Relaxed crystal structures

Bi24PtAs7S48 (P1), relaxed in r2SCAN+rVV10:
{"group": "P1", "cell": {"a": 12.439, "b": 13.782, "c": 16.25, "alpha": 55.94, "beta": 66.56, "gamma": 65.06}, "sites": [["Bi", "1a", 0.0409, 0.9589, 0.6659], ["Bi", "1a", 0.172, 0.0295, 0.148], ["Bi", "1a", 0.987, 0.5638, 0.6028], ["Bi", "1a", 0.214, 0.4098, 0.1893], ["Bi", "1a", 0.1968, 0.3398, 0.8868], ["Bi", "1a", 0.0057, 0.6471, 0.9082], ["Bi", "1a", 0.5469, 0.9634, 0.1498], ["Bi", "1a", 0.6635, 0.0254, 0.6279], ["Bi", "1a", 0.5013, 0.5683, 0.1046], ["Bi", "1a", 0.7286, 0.4123, 0.6971], ["Bi", "1a", 0.6988, 0.3396, 0.3888], ["Bi", "1a", 0.5149, 0.6494, 0.4084], ["Bi", "1a", 0.2918, 0.9679, 0.4003], ["Bi", "1a", 0.4256, 0.0254, 0.8972], ["Bi", "1a", 0.2539, 0.5772, 0.3578], ["Bi", "1a", 0.4567, 0.3855, 0.9603], ["Bi", "1a", 0.4513, 0.3332, 0.6434], ["Bi", "1a", 0.2573, 0.6534, 0.6548], ["Bi", "1a", 0.7914, 0.9615, 0.898], ["Bi", "1a", 0.9229, 0.0239, 0.3976], ["Bi", "1a", 0.7569, 0.5521, 0.8533], ["Bi", "1a", -0.0431, 0.4287, 0.4424], ["Bi", "1a", 0.9488, 0.3374, 0.1421], ["Bi", "1a", 0.7569, 0.6493, 0.1566], ["Pt", "1a", 0.5254, 0.2204, 0.2386], ["As", "1a", 0.6461, 0.7942, 0.5978], ["As", "1a", 0.0672, 0.1774, 0.7038], ["As", "1a", 0.1939, 0.7774, 0.0479], ["As", "1a", 0.7574, 0.172, 1.0473], ["As", "1a", 0.9676, 0.7903, 0.2604], ["As", "1a", 0.2917, 0.2165, 0.4627], ["As", "1a", 0.4228, 0.761, 0.8352], ["S", "1a", 0.6973, 0.969, 0.4756], ["S", "1a", 0.4433, 0.0877, 0.4052], ["S", "1a", 0.195, 0.7579, 0.7709], ["S", "1a", 0.0171, 0.2174, 1.0342], ["S", "1a", 0.3518, 0.5622, 1.0222], ["S", "1a", 0.9027, 0.3864, 0.7698], ["S", "1a", 0.0483, 0.5517, 0.7757], ["S", "1a", 0.1616, 0.4352, 0.0175], ["S", "1a", 0.3762, 0.2228, 0.1696], ["S", "1a", 0.8021, 0.7365, 0.6721], ["S", "1a", 0.3566, 0.1266, 1.0173], ["S", "1a", 0.8502, 0.8608, 0.7832], ["S", "1a", 0.2785, 0.9059, 0.8844], ["S", "1a", 1.0204, 0.001, 0.8271], ["S", "1a", 0.6967, 0.7655, 0.2666], ["S", "1a", 0.5114, 0.225, 0.5266], ["S", "1a", 0.8116, 0.5915, 0.5305], ["S", "1a", 0.3872, 0.3898, 0.2667], ["S", "1a", 0.5425, 0.5527, 0.2793], ["S", "1a", 0.659, 0.4334, 0.523], ["S", "1a", 0.9088, 0.2383, 0.6319], ["S", "1a", 0.3278, 0.752, 0.1275], ["S", "1a", 0.8563, 0.1233, 0.5127], ["S", "1a", 0.3593, 0.8679, 0.2798], ["S", "1a", 0.0438, 0.9223, 0.093], ["S", "1a", 0.6729, 0.0574, 0.2122], ["S", "1a", 0.4397, 0.7696, 0.5203], ["S", "1a", 0.2706, 0.2152, 0.7796], ["S", "1a", 0.5857, 0.5518, 0.7949], ["S", "1a", 0.1278, 0.4171, 0.5149], ["S", "1a", 0.3028, 0.5568, 0.5171], ["S", "1a", 0.4029, 0.4335, 0.7752], ["S", "1a", 0.6559, 0.1835, 0.9506], ["S", "1a", 0.0733, 0.7785, 0.3556], ["S", "1a", 0.6047, 0.1252, 0.7634], ["S", "1a", 0.106, 0.8673, 0.5302], ["S", "1a", 0.4856, 0.9068, 0.6709], ["S", "1a", 0.2265, 0.0685, 0.6244], ["S", "1a", 0.9351, 0.7643, 0.0232], ["S", "1a", 0.7707, 0.2197, 0.2764], ["S", "1a", 0.0755, 0.6107, 0.2617], ["S", "1a", 0.6224, 0.34, 0.0664], ["S", "1a", 0.8019, 0.5468, 1.0275], ["S", "1a", 0.9021, 0.4375, 0.2738], ["S", "1a", 0.1379, 0.2472, 0.3989], ["S", "1a", 0.5743, 0.7353, 0.8968], ["S", "1a", 0.113, 0.1288, 0.2638], ["S", "1a", 0.5969, 0.8613, 0.0356]]}

Bi24RuAs7S48 (P1), relaxed in r2SCAN+rVV10:
{"group": "P1", "cell": {"a": 12.198, "b": 13.734, "c": 16.275, "alpha": 56.34, "beta": 66.98, "gamma": 65.64}, "sites": [["Bi", "1a", 0.0409, 0.9589, 0.6659], ["Bi", "1a", 0.1712, 0.0298, 0.1477], ["Bi", "1a", 0.9898, 0.5587, 0.6018], ["Bi", "1a", 0.2169, 0.4041, 0.1935], ["Bi", "1a", 0.1928, 0.3374, 0.8894], ["Bi", "1a", 0.0063, 0.6472, 0.9085], ["Bi", "1a", 0.5528, 0.9659, 0.1494], ["Bi", "1a", 0.6612, 0.021, 0.6254], ["Bi", "1a", 0.5027, 0.568, 0.1013], ["Bi", "1a", 0.7246, 0.4079, 0.696], ["Bi", "1a", 0.6833, 0.3371, 0.3842], ["Bi", "1a", 0.5144, 0.6476, 0.409], ["Bi", "1a", 0.2933, 0.9692, 0.3982], ["Bi", "1a", 0.4209, 0.0258, 0.8997], ["Bi", "1a", 0.2557, 0.5775, 0.3481], ["Bi", "1a", 0.4634, 0.3789, 0.9649], ["Bi", "1a", 0.4457, 0.3321, 0.643], ["Bi", "1a", 0.258, 0.6475, 0.6547], ["Bi", "1a", 0.7868, 0.9611, 0.8963], ["Bi", "1a", 0.9329, 0.0078, 0.4025], ["Bi", "1a", 0.76, 0.5476, 0.8518], ["Bi", "1a", -0.0463, 0.4259, 0.4408], ["Bi", "1a", 0.9358, 0.3376, 0.1408], ["Bi", "1a", 0.7579, 0.6497, 0.1567], ["Ru", "1a", 0.5454, 0.2234, 0.2379], ["As", "1a", 0.6466, 0.7844, 0.5982], ["As", "1a", 0.0695, 0.1815, 0.6965], ["As", "1a", 0.1921, 0.7771, 0.0449], ["As", "1a", 0.7683, 0.1722, 1.0374], ["As", "1a", 0.964, 0.7957, 0.2552], ["As", "1a", 0.2966, 0.2179, 0.4588], ["As", "1a", 0.4224, 0.7548, 0.8344], ["S", "1a", 0.6996, 0.9592, 0.4766], ["S", "1a", 0.4572, 0.0943, 0.395], ["S", "1a", 0.1996, 0.7591, 0.7644], ["S", "1a", 0.0129, 0.2155, 1.033], ["S", "1a", 0.3507, 0.5588, 1.0213], ["S", "1a", 0.9047, 0.3819, 0.767], ["S", "1a", 0.0459, 0.549, 0.7775], ["S", "1a", 0.1468, 0.4262, 0.0297], ["S", "1a", 0.3987, 0.2223, 0.1759], ["S", "1a", 0.8058, 0.7312, 0.6696], ["S", "1a", 0.3574, 0.1297, 1.0181], ["S", "1a", 0.85, 0.8572, 0.7826], ["S", "1a", 0.2807, 0.9019, 0.8816], ["S", "1a", 1.0218, 0.0041, 0.8188], ["S", "1a", 0.701, 0.7641, 0.266], ["S", "1a", 0.5002, 0.218, 0.5318], ["S", "1a", 0.8112, 0.5854, 0.5296], ["S", "1a", 0.3883, 0.3967, 0.2663], ["S", "1a", 0.5369, 0.5601, 0.2767], ["S", "1a", 0.6539, 0.4313, 0.523], ["S", "1a", 0.9078, 0.2367, 0.627], ["S", "1a", 0.3294, 0.7529, 0.1233], ["S", "1a", 0.8514, 0.1259, 0.5043], ["S", "1a", 0.3591, 0.8724, 0.2786], ["S", "1a", 0.0443, 0.9244, 0.0868], ["S", "1a", 0.6874, 0.0613, 0.2026], ["S", "1a", 0.4377, 0.7718, 0.5191], ["S", "1a", 0.2611, 0.2131, 0.785], ["S", "1a", 0.585, 0.5478, 0.7929], ["S", "1a", 0.1299, 0.416, 0.5089], ["S", "1a", 0.3029, 0.5529, 0.5158], ["S", "1a", 0.4003, 0.437, 0.7706], ["S", "1a", 0.6571, 0.1799, 0.9469], ["S", "1a", 0.0726, 0.7853, 0.3482], ["S", "1a", 0.6029, 0.1214, 0.7632], ["S", "1a", 0.1019, 0.8676, 0.5217], ["S", "1a", 0.4843, 0.8977, 0.6691], ["S", "1a", 0.2314, 0.071, 0.6203], ["S", "1a", 0.9377, 0.766, 0.0199], ["S", "1a", 0.7233, 0.2314, 0.273], ["S", "1a", 0.0706, 0.6137, 0.2586], ["S", "1a", 0.6361, 0.3442, 0.0532], ["S", "1a", 0.8014, 0.5519, 1.023], ["S", "1a", 0.8952, 0.4308, 0.2737], ["S", "1a", 0.141, 0.2411, 0.3981], ["S", "1a", 0.5779, 0.7322, 0.8928], ["S", "1a", 0.1081, 0.1326, 0.2615], ["S", "1a", 0.5952, 0.8612, 0.0366]]}

Bi24RhAs7S48 (P1), relaxed in r2SCAN+rVV10:
{"group": "P1", "cell": {"a": 12.215, "b": 13.724, "c": 16.281, "alpha": 56.29, "beta": 66.92, "gamma": 65.63}, "sites": [["Bi", "1a", 0.0409, 0.9589, 0.6659], ["Bi", "1a", 0.1733, 0.0302, 0.1494], ["Bi", "1a", 0.9916, 0.5582, 0.6028], ["Bi", "1a", 0.2195, 0.4034, 0.1935], ["Bi", "1a", 0.1938, 0.3379, 0.8905], ["Bi", "1a", 0.0088, 0.6459, 0.9101], ["Bi", "1a", 0.554, 0.9653, 0.1485], ["Bi", "1a", 0.663, 0.021, 0.626], ["Bi", "1a", 0.5052, 0.5697, 0.102], ["Bi", "1a", 0.7271, 0.4069, 0.697], ["Bi", "1a", 0.6857, 0.3365, 0.385], ["Bi", "1a", 0.5161, 0.6492, 0.4097], ["Bi", "1a", 0.2975, 0.9747, 0.3983], ["Bi", "1a", 0.4221, 0.0262, 0.9002], ["Bi", "1a", 0.2577, 0.5773, 0.3518], ["Bi", "1a", 0.4629, 0.381, 0.9634], ["Bi", "1a", 0.4481, 0.3316, 0.6439], ["Bi", "1a", 0.2596, 0.649, 0.6555], ["Bi", "1a", 0.7898, 0.9606, 0.897], ["Bi", "1a", 0.9382, 0.0062, 0.4061], ["Bi", "1a", 0.7623, 0.5477, 0.8527], ["Bi", "1a", -0.0449, 0.4261, 0.4414], ["Bi", "1a", 0.934, 0.3359, 0.1435], ["Bi", "1a", 0.7599, 0.6493, 0.1579], ["Rh", "1a", 0.5452, 0.225, 0.2332], ["As", "1a", 0.6492, 0.7851, 0.5986], ["As", "1a", 0.0716, 0.1803, 0.6973], ["As", "1a", 0.1944, 0.7768, 0.0458], ["As", "1a", 0.7685, 0.1747, 1.0367], ["As", "1a", 0.9675, 0.7929, 0.2569], ["As", "1a", 0.2991, 0.2162, 0.4578], ["As", "1a", 0.4246, 0.7554, 0.8349], ["S", "1a", 0.7045, 0.9589, 0.4771], ["S", "1a", 0.4556, 0.0901, 0.3991], ["S", "1a", 0.2005, 0.7596, 0.7653], ["S", "1a", 0.014, 0.2146, 1.035], ["S", "1a", 0.3532, 0.5592, 1.0224], ["S", "1a", 0.9064, 0.3814, 0.7684], ["S", "1a", 0.0473, 0.5494, 0.7787], ["S", "1a", 0.1503, 0.4263, 0.0295], ["S", "1a", 0.3995, 0.2187, 0.1782], ["S", "1a", 0.8073, 0.7308, 0.6713], ["S", "1a", 0.3588, 0.13, 1.019], ["S", "1a", 0.8508, 0.8567, 0.7843], ["S", "1a", 0.2825, 0.9024, 0.8823], ["S", "1a", 1.0237, 0.0035, 0.8206], ["S", "1a", 0.7029, 0.7651, 0.2662], ["S", "1a", 0.5024, 0.2185, 0.5323], ["S", "1a", 0.813, 0.5857, 0.5309], ["S", "1a", 0.394, 0.3928, 0.2656], ["S", "1a", 0.5383, 0.5601, 0.278], ["S", "1a", 0.6549, 0.4321, 0.5243], ["S", "1a", 0.9091, 0.2365, 0.6284], ["S", "1a", 0.3305, 0.7531, 0.1245], ["S", "1a", 0.8535, 0.1265, 0.506], ["S", "1a", 0.3619, 0.8747, 0.2794], ["S", "1a", 0.046, 0.9232, 0.0893], ["S", "1a", 0.6876, 0.0626, 0.2023], ["S", "1a", 0.4393, 0.7731, 0.5199], ["S", "1a", 0.2629, 0.213, 0.7858], ["S", "1a", 0.5869, 0.5471, 0.7948], ["S", "1a", 0.1312, 0.4154, 0.5103], ["S", "1a", 0.3041, 0.5549, 0.5156], ["S", "1a", 0.4014, 0.4366, 0.7722], ["S", "1a", 0.6585, 0.1828, 0.9458], ["S", "1a", 0.0765, 0.7814, 0.351], ["S", "1a", 0.6039, 0.1223, 0.7635], ["S", "1a", 0.1024, 0.8668, 0.5262], ["S", "1a", 0.4863, 0.8985, 0.6694], ["S", "1a", 0.2322, 0.0699, 0.6202], ["S", "1a", 0.9391, 0.7662, 0.021], ["S", "1a", 0.728, 0.2318, 0.2735], ["S", "1a", 0.0733, 0.6119, 0.2593], ["S", "1a", 0.6345, 0.3438, 0.056], ["S", "1a", 0.8027, 0.5518, 1.0242], ["S", "1a", 0.8975, 0.4315, 0.2742], ["S", "1a", 0.14, 0.2427, 0.3984], ["S", "1a", 0.5797, 0.7329, 0.8933], ["S", "1a", 0.1105, 0.1341, 0.2619], ["S", "1a", 0.597, 0.8602, 0.0368]]}

Bi3AsS6 (P-1), no spin, relaxed in r2SCAN+rVV10:
{"group": "P-1", "cell": {"a": 12.447, "b": 13.861, "c": 14.264, "alpha": 109.54, "beta": 92.09, "gamma": 114.7}, "sites": [["Bi", "2i", 0.0645, 0.2175, 0.2514], ["Bi", "2i", 0.0975, 0.1629, 0.5086], ["Bi", "2i", 0.0988, 0.7646, 0.2066], ["Bi", "2i", 0.1271, 0.4677, 0.0434], ["Bi", "2i", 0.1539, 0.0858, 0.7397], ["Bi", "2i", 0.1899, 0.0164, 0.9799], ["Bi", "2i", 0.3124, 0.4649, 0.5018], ["Bi", "2i", 0.3432, 0.4135, 0.7613], ["Bi", "2i", 0.3568, 0.0325, 0.46], ["Bi", "2i", 0.3845, 0.7051, 0.3046], ["Bi", "2i", 0.4045, 0.3373, 0.994], ["Bi", "2i", 0.4312, 0.2841, 0.2477], ["As", "2i", 0.1038, 0.5839, 0.4093], ["As", "2i", 0.2079, 0.7536, 0.9439], ["As", "2i", 0.342, 0.8184, 0.6096], ["As", "2i", 0.4282, 0.9523, 0.1832], ["S", "2i", 0.0007, 0.0022, 0.1339], ["S", "2i", 0.0465, 0.4827, 0.8805], ["S", "2i", 0.0476, 0.9295, 0.3751], ["S", "2i", 0.0532, 0.7683, 0.0206], ["S", "2i", 0.0818, 0.8553, 0.6247], ["S", "2i", 0.1595, 0.3873, 0.6172], ["S", "2i", 0.1625, 0.812, 0.8245], ["S", "2i", 0.1956, 0.3145, 0.8743], ["S", "2i", 0.1971, 0.4917, 0.3121], ["S", "2i", 0.1983, 0.6343, 0.5775], ["S", "2i", 0.2087, 0.7539, 0.3918], ["S", "2i", 0.2495, 0.249, 0.1185], ["S", "2i", 0.2587, 0.2521, 0.3856], ["S", "2i", 0.27, 0.7044, 0.1383], ["S", "2i", 0.279, 0.9889, 0.2501], ["S", "2i", 0.3084, 0.1877, 0.6284], ["S", "2i", 0.3426, 0.1126, 0.8776], ["S", "2i", 0.3679, 0.9371, 0.0214], ["S", "2i", 0.4146, 0.6431, 0.8705], ["S", "2i", 0.4282, 0.8569, 0.772], ["S", "2i", 0.4515, 0.5684, 0.1283], ["S", "2i", 0.4757, 0.7633, 0.528], ["S", "2i", 0.4997, 0.0609, 0.6281], ["S", "2i", 0.4995, 0.5027, 0.3696]]}
